Relaxed crystal structures

AcC2 (I4/mmm), relaxed in r2SCAN:
{"group": "I4/mmm", "cell": {"a": 4.098, "c": 6.8}, "sites": [["Ac", "2a", 0, 0, 0], ["C", "4e", 0, 0, 0.4052]]}

YC2 (I4/mmm), relaxed in PBE:
{"group": "I4/mmm", "cell": {"a": 3.678, "c": 6.193}, "sites": [["Y", "2a", 0, 0, 0], ["C", "4e", 0, 0, 0.395]]}

MnAl2 (I4/mmm), relaxed in r2SCAN:
{"group": "I4/mmm", "cell": {"a": 2.784, "c": 11.123}, "sites": [["Mn", "2a", 0, 0, 0], ["Al", "4e", 0, 0, 0.3429]]}

LiN2 (I4/mmm), relaxed in PBE:
{"group": "I4/mmm", "cell": {"a": 3.496, "c": 5.214}, "sites": [["Li", "2a", 0, 0, 0], ["N", "4e", 0, 0, 0.3864]]}

TcSi2 (I4/mmm), relaxed in PBE:
{"group": "I4/mmm", "cell": {"a": 3.177, "c": 7.828}, "sites": [["Tc", "2a", 0, 0, 0], ["Si", "4e", 0, 0, 0.3324]]}

LiAl2 (I4/mmm), relaxed in PBE:
{"group": "I4/mmm", "cell": {"a": 2.81, "c": 12.705}, "sites": [["Li", "2a", 0, 0, 0], ["Al", "4e", 0, 0, 0.3313]]}

CoBe2 (Cmcm), no spin, relaxed in r2SCAN:
{"group": "Cmcm", "cell": {"a": 7.306, "b": 3.697, "c": 3.685}, "sites": [["Co", "4c", 0, 0.2608, 0.25], ["Be", "8g", 0.3359, 0.2701, 0.25]]}
